Relaxed crystal structures

ThPb3 (Pm-3m), relaxed in PBE:
{"group": "Pm-3m", "cell": {"a": 4.922}, "sites": [["Th", "1a", 0, 0, 0], ["Pb", "3c", 0, 0.5, 0.5]]}

La3In (Pm-3m), relaxed in PBE:
{"group": "Pm-3m", "cell": {"a": 5.076}, "sites": [["In", "1a", 0, 0, 0], ["La", "3c", 0, 0.5, 0.5]]}

BaPd3 (Pm-3m), relaxed in PBE:
{"group": "Pm-3m", "cell": {"a": 4.341}, "sites": [["Ba", "1a", 0, 0, 0], ["Pd", "3c", 0, 0.5, 0.5]]}

La3Pb (Pm-3m), relaxed in PBE:
{"group": "Pm-3m", "cell": {"a": 5.091}, "sites": [["Pb", "1a", 0, 0, 0], ["La", "3c", 0, 0.5, 0.5]]}

Ac3Sn (Pm-3m), relaxed in PBE:
{"group": "Pm-3m", "cell": {"a": 5.324}, "sites": [["Sn", "1a", 0, 0, 0], ["Ac", "3c", 0, 0.5, 0.5]]}

La3Ge (Pm-3m), relaxed in PBE:
{"group": "Pm-3m", "cell": {"a": 4.899}, "sites": [["Ge", "1a", 0, 0, 0], ["La", "3c", 0, 0.5, 0.5]]}

La3Ga (Pm-3m), relaxed in PBE:
{"group": "Pm-3m", "cell": {"a": 4.945}, "sites": [["Ga", "1a", 0, 0, 0], ["La", "3c", 0, 0.5, 0.5]]}

La3Bi (Pm-3m), relaxed in PBE:
{"group": "Pm-3m", "cell": {"a": 5.079}, "sites": [["Bi", "1a", 0, 0, 0], ["La", "3c", 0, 0.5, 0.5]]}

La3Ac (Pm-3m), relaxed in PBE:
{"group": "Pm-3m", "cell": {"a": 5.378}, "sites": [["Ac", "1a", 0, 0, 0], ["La", "3c", 0, 0.5, 0.5]]}

YAc3 (Pm-3m), relaxed in PBE:
{"group": "Pm-3m", "cell": {"a": 5.504}, "sites": [["Y", "1a", 0, 0, 0], ["Ac", "3c", 0, 0.5, 0.5]]}

LaY3 (Pm-3m), relaxed in PBE:
{"group": "Pm-3m", "cell": {"a": 5.129}, "sites": [["La", "1a", 0, 0, 0], ["Y", "3c", 0, 0.5, 0.5]]}
